Relaxed surfaces of CoNiSi4 (P4/mmm)

Miller indices refer to the conventional cell with roughly a = 3.8 Å, c = 5.3 Å. A slab's termination, or an adsorbate's site, needn't be the most stable one. Unless it was free, the lattice is the bulk crystal's, which may come from another functional.

A (101) slab (5 Co, 5 Ni and 20 Si atoms), relaxed in LDA:
30
Lattice="3.7473 0 0 0 6.479 0 0 0 27.8005" pbc="T T F"
Si 1.874 3.25 7.146
Si 0 6.428 7.128
Ni 1.874 1.059 7.795
Co 0 4.298 7.816
Si 1.874 5.365 8.538
Si 0 2.15 8.557
Si 1.874 1.078 10.085
Si 0 4.276 10.063
Co 0 2.137 10.861
Ni 1.874 5.376 10.857
Si 1.874 3.198 11.59
Si 0 6.474 11.619
Si 0 2.121 13.132
Si 1.874 5.398 13.15
Ni 1.874 3.217 13.9
Co 0 6.456 13.9
Si 1.874 1.035 14.65
Si 0 4.312 14.669
Si 1.874 3.236 16.21
Si 0 6.438 16.181
Ni 1.874 1.057 16.943
Co 0 4.296 16.939
Si 0 2.157 17.737
Si 1.874 5.356 17.715
Si 0 4.283 19.243
Si 1.874 1.068 19.262
Co 0 2.135 19.985
Ni 1.874 5.374 20.006
Si 0 0.005 20.672
Si 1.874 3.183 20.655

A (100) slab (4 Co, 4 Ni and 16 Si atoms), relaxed in LDA with the first 12 atoms held:
24
Lattice="3.7473 0 0 0 5.2854 0 0 0 27.1354" pbc="T T F"
Co 0 0 10.757
Si 1.874 1.3 10.757
Si 1.874 3.985 10.757
Si 0 1.3 12.631
Ni 1.874 2.643 12.631
Si 0 3.985 12.631
Co 0 0 14.505
Si 1.874 1.3 14.505
Si 1.874 3.985 14.505
Si 0 1.3 16.378
Ni 1.874 2.643 16.378
Si 0 3.985 16.378
Co 0 0 7.025
Si 1.874 1.364 6.984
Si 1.874 3.922 6.984
Si 0 1.292 8.838
Si 0 3.993 8.838
Ni 1.874 2.643 8.938
Co 0 0 18.201
Si 1.874 1.303 18.295
Si 1.874 3.982 18.295
Ni 1.874 2.643 20.135
Si 0 1.229 20.163
Si 0 4.056 20.163

A (201) slab (6 Co, 6 Ni and 24 Si atoms), relaxed in LDA with the first 14 atoms held:
36
Lattice="3.7473 0 0 0 11.2154 0 0 0 24.6158" pbc="T T F"
Si 1.874 2.504 10.542
Si 0 8.112 10.542
Co 0 3.73 10.976
Si 1.874 4.955 11.411
Si 0 10.563 11.411
Ni 1.874 0.613 11.859
Si 0 1.878 12.308
Si 1.874 7.486 12.308
Co 0 8.711 12.742
Si 0 4.329 13.177
Si 1.874 9.937 13.177
Ni 1.874 5.594 13.625
Si 1.874 1.252 14.074
Si 0 6.86 14.074
Si 1.874 3.851 7.19
Co 0 5.053 7.528
Si 1.874 6.341 7.887
Si 0 0.62 8.001
Ni 1.874 1.885 8.347
Si 1.874 8.708 8.719
Si 0 3.16 8.752
Co 0 9.937 9.209
Si 1.874 11.171 9.628
Si 0 5.611 9.657
Ni 1.874 6.837 10.164
Co 0 2.487 14.447
Si 1.874 3.673 14.942
Si 0 9.324 14.961
Ni 1.874 10.611 15.42
Si 0 0.658 15.88
Si 1.874 6.187 15.87
Co 0 7.428 16.243
Si 1.874 8.636 16.598
Si 0 2.972 16.71
Ni 1.874 4.258 17.103
Si 0 5.544 17.452

A (112) slab (6 Co, 6 Ni and 24 Si atoms), relaxed in LDA:
36
Lattice="5.2994 0 0 0 7.4846 0 0 0 23.4055" pbc="T T F"
Ni 2.65 1.839 7.028
Si 1.249 3.737 7.001
Si 4.051 3.737 7.001
Co 2.65 5.596 7.026
Si 1.238 7.441 6.98
Si 4.061 7.441 6.98
Si 1.331 5.573 8.824
Si 3.969 5.573 8.824
Si 1.319 1.869 8.865
Si 3.98 1.869 8.865
Co 0 3.727 8.96
Ni 0 7.457 8.966
Co 2.65 1.85 10.726
Ni 2.65 5.597 10.732
Si 1.327 3.709 10.77
Si 3.972 3.709 10.77
Si 1.324 7.481 10.803
Si 3.975 7.481 10.803
Si 1.325 1.84 12.602
Si 3.974 1.84 12.602
Si 1.322 5.612 12.636
Si 3.977 5.612 12.636
Ni 0 3.724 12.674
Co 0 7.471 12.68
Ni 2.65 1.864 14.44
Co 2.65 5.594 14.446
Si 1.331 7.452 14.541
Si 3.969 7.452 14.541
Si 1.319 3.748 14.582
Si 3.981 3.748 14.582
Si 1.412 1.88 16.426
Si 3.888 1.88 16.426
Co 0 3.725 16.38
Si 1.401 5.584 16.405
Si 3.898 5.584 16.405
Ni 0 7.482 16.377
